Relaxed structures from a DFT study of an O vacancy near the interface of amorphous Al2O3 on monolayer MoS2

They can include metastable forms and reference structures, such as a clean host or a free molecule. Learned potentials proposed many of the starting structures, and made any amorphous part.

A reaction's end (Al60H10Mo16O93S32), relaxed in r2SCAN+rVV10:
211
Lattice="12.6898 0 0 0 10.9897 0 0 0 19.6064" pbc="T T T"
S 3.264 1.781 1.437
S 6.404 1.782 1.408
S 9.575 1.773 1.391
S 1.64 4.533 1.44
S 4.817 4.537 1.411
S 7.974 4.54 1.38
S 11.175 4.533 1.386
S 0.075 7.291 1.386
S 3.248 7.284 1.428
S 6.398 7.287 1.419
S 9.573 7.29 1.391
S 4.831 10.022 1.438
S 7.988 10.021 1.41
S 11.148 10.035 1.405
S 0.054 1.798 1.474
S 1.711 10.024 1.459
Mo 9.566 3.62 2.925
Mo 11.164 6.372 2.939
Mo 0.057 9.13 2.944
Mo 1.667 0.88 2.988
Mo 4.838 0.868 2.989
Mo 7.993 0.868 2.96
Mo 11.155 0.867 2.973
Mo 0.052 3.634 2.997
Mo 3.243 3.619 2.979
Mo 6.407 3.619 2.962
Mo 1.651 6.373 2.97
Mo 4.826 6.357 2.983
Mo 7.994 6.364 2.951
Mo 3.262 9.099 3.008
Mo 6.419 9.109 2.987
Mo 9.58 9.116 2.966
S 0.056 1.791 4.544
S 3.255 1.788 4.537
S 6.425 1.793 4.531
S 9.57 1.804 4.507
S 1.651 4.545 4.541
S 4.832 4.524 4.54
S 8 4.532 4.507
S 11.11 4.538 4.484
S 0.054 7.324 4.483
S 6.422 7.269 4.537
S 9.585 7.277 4.508
S 1.638 10.022 4.516
S 8.007 10.034 4.535
S 11.166 10.031 4.524
S 3.237 7.262 4.553
S 4.844 10.03 4.559
H 0.072 5.346 6.076
H 12.244 5.857 6.324
H 2.05 10.57 6.599
H 8.409 6.961 6.812
H 9.27 2.009 7.108
H 3.274 2.369 7.284
O 2.307 2.646 7.367
O 11.538 3.517 7.392
O 2.433 10.875 7.438
O 10.83 8.891 7.62
O 4.807 2.005 7.799
O 8.557 6.894 7.766
O 12.493 0.576 7.875
O 9.637 1.634 7.916
O 0.974 8.836 7.929
O 6.683 4.538 8.069
Al 11.908 5.044 8.11
Al 1.487 1.267 8.234
Al 11.457 2.034 8.241
O 3.889 4.753 8.167
O 1.092 5.418 8.174
Al 10.376 7.324 8.193
Al 12.162 9.77 8.248
Al 5.295 3.57 8.442
Al 2.177 4.036 8.543
Al 1.189 7.163 8.527
O 2.971 7.577 8.453
Al 2.74 9.412 8.527
O 4.668 9.869 8.491
Al 5.278 0.601 8.726
Al 7.232 6.033 8.663
O 5.75 7.109 8.653
Al 4.14 6.344 8.852
O 6.951 1.048 9.139
O 0.625 2.722 9.218
Al 8.667 1.385 9.41
Al 5.66 8.7 9.434
O 2.512 1.079 9.677
O 11.681 4.851 9.905
O 10.22 7.222 9.949
O 11.035 1.916 10.005
O 12.139 9.866 10.031
O 0.373 7.319 10.076
O 9.492 0.025 10.184
O 5.329 3.342 10.24
O 2.686 3.742 10.217
O 7.021 9.325 10.3
O 2.306 9.647 10.29
O 7.722 6.149 10.366
O 4.994 0.521 10.543
O 3.825 6.119 10.598
Al 1.704 2.322 10.681
O 8.133 2.55 10.664
Al 11.869 3.312 10.728
Al 11.358 0.265 10.837
Al 11.641 6.417 10.814
Al 6.317 1.901 10.902
Al 3.264 0.141 11.007
O 4.786 8.536 10.955
Al 0.709 8.88 10.98
Al 8.373 10.091 11.129
Al 4.082 4.398 11.165
O 0.338 0.841 11.414
Al 9.045 7.14 11.366
Al 3.557 7.527 11.7
Al 6.942 5.587 11.836
Al 5.768 9.921 11.81
O 0.58 3.196 11.878
O 9.29 8.826 11.909
O 7.189 0.152 12.048
Al 8.942 3.111 12.097
O 10.649 3.551 12.071
O 2.736 1.648 12.181
O 10.361 6.253 12.174
O 1.897 7.925 12.191
O 5.424 4.926 12.338
O 0.001 5.689 12.288
O 12.187 8.418 12.369
O 4.049 10.338 12.478
O 10.767 10.823 12.525
O 5.989 2.255 12.671
O 7.816 4.297 12.733
O 2.978 4.353 12.694
O 7.842 6.782 12.786
Al 0.869 1.51 12.948
Al 1.108 4.406 13.129
Al 11.047 4.944 13.147
Al 10.682 9.108 13.092
O 8.933 1.795 13.239
Al 0.592 7.153 13.178
O 6.329 8.996 13.254
O 4.135 7.1 13.379
Al 10.428 1.038 13.737
Al 7.2 1.227 13.669
Al 3.315 2.682 13.67
Al 6.194 3.794 13.741
O 1.532 0.006 13.832
Al 3.269 10.798 13.926
O 12.109 1.533 14.104
Al 3.499 5.566 14.072
O 1.581 2.832 14.174
Al 8.212 5.722 14.157
O 1.671 5.856 14.188
Al 5.029 8.367 14.232
O 12.287 4.334 14.343
O 9.743 4.802 14.365
O 4.442 3.859 14.546
O 9.576 8.627 14.526
O 3.846 1.271 14.718
O 12.218 7.135 14.704
Al 7.599 9.123 14.81
O 6.989 2.597 14.873
O 6.661 5.234 14.857
O 11.815 9.731 14.93
O 7.054 10.887 14.856
O 3.769 9.467 14.989
Al 0.364 10.927 15.127
O 9.878 0.415 15.241
Al 0.006 2.816 15.414
O 6.141 8.221 15.567
Al 0.168 5.631 15.704
O 8.561 6.56 15.778
Al 10.223 7.122 15.817
O 3.755 5.85 15.868
Al 12.649 8.357 16.027
Al 10.019 4.337 16.085
Al 10.136 9.79 16.074
O 1.249 9.614 16.248
O 0.606 1.277 16.273
O 10.909 2.804 16.258
Al 4.521 4.311 16.318
O 11.118 5.667 16.444
Al 4.185 1.412 16.471
O 0.781 4.102 16.513
O 8.355 9.606 16.483
Al 7.131 2.735 16.64
Al 7.201 5.492 16.646
Al 2.986 9.504 16.565
Al 7.173 0.001 16.701
Al 9.95 1.385 16.709
O 1.079 6.987 16.669
O 8.448 4.116 16.834
O 11.013 8.342 16.816
O 5.841 1.296 16.938
O 3.455 2.984 16.882
O 6.016 4.068 17.106
O 8.267 1.422 17.187
Al 2.751 6.598 17.166
O 3.103 0.179 17.263
Al 5.684 8.059 17.257
O 3.748 8.123 17.381
O 10.66 10.977 17.513
Al 1.441 0.76 17.704
Al 2.062 3.799 17.663
O 6.431 6.625 17.739
O 6.057 9.77 17.754
H 11.46 10.867 18.069
O 2.745 5.258 18.246
H 5.541 10.208 18.442
O 1.563 2.34 18.578
O 0.353 10.822 18.671
H 0.515 9.919 18.948
H 0.932 2.37 19.324

A reaction's end (Al60H10Mo16O93S32), relaxed in r2SCAN+rVV10:
211
Lattice="12.6898 0 0 0 10.9897 0 0 0 19.6064" pbc="T T T"
S 3.476 1.753 1.519
S 6.639 1.754 1.515
S 9.806 1.753 1.521
S 1.869 4.49 1.544
S 5.049 4.496 1.519
S 8.219 4.499 1.513
S 11.402 4.496 1.513
S 0.298 7.243 1.494
S 3.475 7.234 1.515
S 6.634 7.243 1.524
S 9.798 7.253 1.508
S 1.906 9.982 1.53
S 5.059 9.988 1.519
S 8.22 9.993 1.518
S 11.368 9.994 1.523
S 0.27 1.767 1.583
Mo 1.888 0.839 3.074
Mo 5.057 0.834 3.075
Mo 8.219 0.835 3.075
Mo 11.384 0.828 3.089
Mo 0.286 3.6 3.113
Mo 3.467 3.58 3.085
Mo 6.637 3.583 3.078
Mo 9.809 3.594 3.073
Mo 1.881 6.332 3.071
Mo 5.052 6.321 3.083
Mo 8.224 6.327 3.073
Mo 11.395 6.338 3.051
Mo 0.279 9.072 3.055
Mo 3.483 9.06 3.078
Mo 6.642 9.077 3.08
Mo 9.804 9.079 3.082
S 0.292 1.748 4.65
S 3.475 1.741 4.626
S 6.638 1.751 4.638
S 9.802 1.762 4.628
S 5.053 4.49 4.644
S 8.224 4.5 4.638
S 11.382 4.536 4.624
S 0.287 7.249 4.617
S 3.465 7.235 4.641
S 6.642 7.243 4.638
S 9.814 7.244 4.625
S 1.867 9.972 4.584
S 5.056 9.994 4.639
S 8.223 9.995 4.643
S 11.397 9.986 4.635
S 1.885 4.512 4.651
H 1.998 10.586 6.58
H 7.924 7.538 6.934
H 9.189 2.134 7.104
H 3.217 2.314 7.29
O 2.246 2.603 7.341
O 11.522 3.529 7.314
O 2.357 10.887 7.431
H 10.276 5.807 7.568
O 10.676 8.902 7.575
H 12.104 6.798 7.682
O 12.378 0.584 7.844
O 4.735 2.012 7.771
O 8.22 7.214 7.795
O 9.553 1.722 7.894
O 0.85 8.902 7.895
O 6.615 4.558 8.009
Al 11.904 5.05 8.032
O 3.82 4.745 8.133
O 1.064 5.336 8.075
Al 10.053 7.402 8.132
Al 1.387 1.252 8.21
Al 11.393 2.069 8.214
Al 12.025 9.78 8.211
Al 5.232 3.584 8.404
Al 0.959 7.148 8.369
O 2.791 7.567 8.359
Al 2.134 4 8.492
Al 2.594 9.393 8.491
O 4.564 9.871 8.461
Al 7.059 6.079 8.623
O 5.567 7.109 8.631
Al 5.188 0.597 8.698
Al 3.953 6.355 8.81
O 6.864 1.061 9.11
O 0.522 2.71 9.186
Al 8.579 1.422 9.373
Al 5.531 8.702 9.407
O 2.406 1.075 9.658
O 11.609 4.902 9.807
O 10.126 7.2 9.861
O 10.945 1.947 9.978
O 0.3 7.324 10.026
O 12.021 9.873 9.996
O 9.399 0.048 10.126
O 5.255 3.367 10.201
O 2.605 3.722 10.18
O 7.611 6.161 10.309
O 6.905 9.338 10.251
O 2.214 9.642 10.264
O 4.9 0.535 10.512
O 8.042 2.572 10.631
O 3.683 6.132 10.563
Al 1.602 2.32 10.653
Al 11.784 3.362 10.667
Al 11.269 0.287 10.801
Al 11.567 6.451 10.758
Al 6.228 1.916 10.864
O 4.684 8.54 10.939
Al 0.615 8.875 10.923
Al 3.17 0.14 10.974
Al 3.984 4.413 11.123
Al 8.265 10.112 11.055
Al 8.943 7.136 11.294
O 0.245 0.841 11.393
Al 3.442 7.54 11.671
O 0.481 3.212 11.832
Al 6.845 5.595 11.788
O 9.185 8.829 11.804
Al 5.676 9.932 11.776
O 7.104 0.165 12.005
O 10.557 3.607 11.999
Al 8.861 3.133 12.058
O 10.275 6.285 12.108
O 2.638 1.653 12.156
O 12.596 5.7 12.246
O 1.79 7.948 12.176
O 5.327 4.944 12.293
O 12.074 8.414 12.311
O 3.961 10.352 12.45
O 10.664 10.824 12.484
O 5.906 2.269 12.633
O 7.724 4.312 12.691
O 2.881 4.364 12.658
O 7.756 6.792 12.726
Al 0.78 1.509 12.925
Al 10.552 9.097 12.988
Al 1.013 4.413 13.09
Al 10.964 4.976 13.095
Al 0.487 7.169 13.143
O 8.864 1.814 13.199
O 6.244 9.008 13.218
O 4.036 7.114 13.349
Al 7.123 1.245 13.626
Al 3.223 2.696 13.634
Al 10.347 1.034 13.708
Al 6.108 3.81 13.698
O 1.448 0.017 13.822
Al 3.186 10.815 13.899
Al 3.4 5.581 14.037
O 12.024 1.539 14.081
O 1.489 2.843 14.139
Al 8.123 5.744 14.107
O 1.571 5.866 14.154
Al 4.942 8.38 14.195
O 12.195 4.345 14.302
O 9.661 4.832 14.312
O 4.357 3.876 14.5
O 9.493 8.656 14.453
O 3.765 1.291 14.685
O 12.116 7.152 14.67
O 6.912 2.617 14.83
O 6.575 5.256 14.813
Al 7.518 9.14 14.769
O 6.978 10.906 14.814
O 11.745 9.757 14.948
O 3.689 9.484 14.961
Al 0.294 10.945 15.13
O 9.795 0.43 15.215
Al 12.614 2.83 15.384
O 6.058 8.239 15.529
Al 0.089 5.643 15.664
O 8.482 6.589 15.72
O 3.662 5.86 15.835
Al 10.156 7.125 15.761
Al 9.942 4.348 16.032
Al 12.564 8.377 16.006
Al 10.069 9.799 16.027
O 10.83 2.818 16.221
O 0.534 1.301 16.269
Al 4.451 4.328 16.267
O 1.175 9.632 16.253
Al 4.113 1.435 16.436
O 11.039 5.671 16.403
O 8.282 9.62 16.436
O 0.705 4.115 16.477
Al 2.915 9.524 16.543
Al 7.058 2.755 16.596
Al 7.126 5.515 16.601
O 0.995 7.004 16.626
Al 7.103 0.019 16.657
Al 9.88 1.397 16.681
O 3.384 3.011 16.842
O 8.371 4.138 16.781
O 10.917 8.342 16.78
O 5.77 1.316 16.898
O 5.943 4.089 17.061
Al 2.665 6.615 17.135
O 3.041 0.201 17.234
O 8.194 1.442 17.153
Al 5.609 8.076 17.22
O 3.673 8.136 17.352
O 10.603 0.003 17.482
Al 1.99 3.821 17.629
Al 1.383 0.784 17.698
O 6.36 6.645 17.7
O 5.987 9.788 17.715
H 11.377 10.877 18.067
O 2.639 5.287 18.228
H 5.48 10.229 18.407
O 1.536 2.363 18.571
O 0.345 10.852 18.723
H 0.511 9.944 18.978
H 0.987 2.377 19.379

A reaction's end (Al60H8Mo16O93S32), relaxed in r2SCAN+rVV10:
209
Lattice="12.6898 0 0 0 10.9897 0 0 0 19.6064" pbc="T T T"
S 3.472 1.738 1.515
S 6.634 1.738 1.509
S 9.803 1.739 1.515
S 1.863 4.479 1.542
S 5.043 4.481 1.514
S 8.215 4.485 1.508
S 11.398 4.485 1.51
S 0.291 7.228 1.498
S 3.468 7.22 1.514
S 6.629 7.228 1.519
S 9.797 7.238 1.506
S 1.899 9.966 1.532
S 5.054 9.971 1.516
S 8.217 9.976 1.513
S 11.367 9.979 1.52
S 0.267 1.755 1.578
Mo 1.883 0.826 3.071
Mo 5.053 0.819 3.07
Mo 8.214 0.82 3.068
Mo 11.38 0.815 3.083
Mo 0.28 3.587 3.109
Mo 3.463 3.566 3.08
Mo 6.632 3.567 3.072
Mo 9.806 3.58 3.067
Mo 1.875 6.318 3.072
Mo 5.048 6.306 3.078
Mo 8.219 6.313 3.067
Mo 11.39 6.321 3.057
Mo 3.478 9.045 3.077
Mo 0.272 9.057 3.058
Mo 6.639 9.061 3.077
Mo 9.8 9.065 3.078
S 0.286 1.735 4.646
S 3.471 1.727 4.622
S 6.634 1.736 4.632
S 9.797 1.747 4.622
S 1.881 4.497 4.647
S 5.05 4.474 4.639
S 8.219 4.483 4.632
S 11.376 4.519 4.628
S 0.28 7.232 4.626
S 3.462 7.221 4.64
S 6.636 7.227 4.634
S 9.809 7.23 4.623
S 1.864 9.959 4.585
S 5.053 9.979 4.635
S 8.219 9.982 4.639
S 11.39 9.975 4.633
H 2.028 10.599 6.574
H 8.275 7.032 6.779
H 9.191 2.037 7.086
H 3.207 2.364 7.266
O 2.237 2.644 7.328
O 11.459 3.508 7.334
O 2.369 10.895 7.434
O 10.745 8.905 7.582
O 8.469 6.911 7.719
O 12.415 0.584 7.843
O 4.731 2.01 7.758
O 9.556 1.649 7.889
O 0.895 8.856 7.871
O 6.6 4.544 8.026
Al 11.813 5.055 8.017
O 0.986 5.425 8.014
O 3.805 4.765 8.109
Al 10.294 7.326 8.119
Al 1.409 1.278 8.207
Al 11.378 2.036 8.205
Al 12.082 9.781 8.206
Al 5.21 3.579 8.397
Al 1.091 7.168 8.424
O 2.88 7.577 8.39
O 4.596 9.871 8.448
Al 2.082 4.054 8.473
Al 2.663 9.412 8.488
Al 7.151 6.041 8.616
O 5.67 7.118 8.604
Al 5.2 0.605 8.687
Al 4.058 6.355 8.798
O 6.872 1.06 9.102
O 0.55 2.737 9.175
Al 8.587 1.393 9.377
Al 5.588 8.707 9.39
O 2.441 1.102 9.648
O 11.624 4.858 9.829
O 10.153 7.209 9.878
O 10.97 1.922 9.969
O 0.306 7.316 9.999
O 12.067 9.869 9.989
O 9.421 0.037 10.144
O 5.24 3.347 10.194
O 2.597 3.784 10.159
O 2.234 9.656 10.245
O 7.65 6.154 10.314
O 6.951 9.334 10.25
O 4.92 0.525 10.505
O 3.76 6.136 10.547
Al 1.642 2.351 10.641
O 8.058 2.562 10.624
Al 11.806 3.327 10.672
Al 11.578 6.415 10.747
Al 11.296 0.272 10.8
Al 6.241 1.913 10.858
O 4.717 8.547 10.913
Al 0.641 8.873 10.922
Al 3.188 0.152 10.97
Al 4.006 4.416 11.116
Al 8.301 10.097 11.08
Al 8.981 7.139 11.302
O 0.271 0.842 11.382
Al 3.49 7.536 11.656
O 0.511 3.205 11.835
Al 6.877 5.596 11.789
O 9.226 8.826 11.841
Al 5.696 9.934 11.767
O 7.123 0.159 12.004
O 10.584 3.569 12.014
O 2.671 1.667 12.139
Al 8.88 3.119 12.054
O 10.3 6.261 12.113
O 1.825 7.923 12.135
O 12.626 5.694 12.237
O 5.359 4.935 12.285
O 12.12 8.42 12.315
O 3.975 10.347 12.438
O 10.7 10.825 12.486
O 5.925 2.264 12.627
O 2.91 4.365 12.647
O 7.752 4.306 12.688
O 7.784 6.79 12.733
Al 0.806 1.515 12.911
Al 10.607 9.104 13.023
Al 1.042 4.413 13.086
Al 10.987 4.956 13.095
Al 0.522 7.16 13.131
O 8.879 1.802 13.196
O 6.263 9.006 13.209
O 4.067 7.112 13.337
Al 7.141 1.236 13.623
Al 3.253 2.693 13.628
Al 10.371 1.039 13.702
Al 6.133 3.805 13.693
O 1.475 0.021 13.805
Al 3.211 10.808 13.894
Al 3.43 5.578 14.03
O 12.052 1.539 14.075
O 1.52 2.842 14.134
Al 8.151 5.734 14.108
O 1.604 5.866 14.144
Al 4.969 8.376 14.191
O 12.226 4.342 14.299
O 9.685 4.816 14.315
O 4.381 3.875 14.495
O 9.52 8.642 14.469
O 3.792 1.285 14.677
O 12.151 7.146 14.66
O 6.93 2.609 14.826
O 6.6 5.248 14.809
Al 7.544 9.133 14.768
O 7.001 10.897 14.812
O 11.766 9.746 14.911
O 3.713 9.477 14.953
Al 0.314 10.941 15.109
O 9.825 0.425 15.21
Al 12.641 2.825 15.38
O 6.084 8.233 15.524
Al 0.111 5.639 15.661
O 8.505 6.576 15.724
O 3.69 5.859 15.827
Al 10.173 7.127 15.764
Al 9.964 4.344 16.035
Al 12.592 8.369 15.991
Al 10.089 9.796 16.027
O 10.855 2.814 16.219
O 1.196 9.625 16.224
O 0.555 1.291 16.258
Al 4.471 4.324 16.265
Al 4.135 1.428 16.43
O 11.062 5.671 16.398
O 8.305 9.616 16.437
O 0.729 4.111 16.474
Al 2.933 9.518 16.533
Al 7.079 2.747 16.593
Al 7.147 5.506 16.599
O 1.021 6.997 16.621
Al 7.124 0.013 16.656
Al 9.905 1.392 16.677
O 3.404 3.003 16.834
O 8.393 4.13 16.782
O 10.951 8.344 16.773
O 5.792 1.309 16.895
O 8.218 1.435 17.147
O 5.963 4.081 17.056
Al 2.691 6.61 17.128
O 3.059 0.194 17.224
Al 5.63 8.07 17.215
O 3.694 8.133 17.345
O 10.629 10.985 17.474
Al 2.013 3.814 17.626
Al 1.402 0.778 17.69
O 6.377 6.637 17.695
O 6.009 9.781 17.712
H 11.402 10.862 18.06
O 2.672 5.279 18.218
H 5.504 10.219 18.407
O 1.554 2.356 18.566
O 0.359 10.839 18.699
H 0.547 9.956 19.02
H 1.006 2.369 19.374
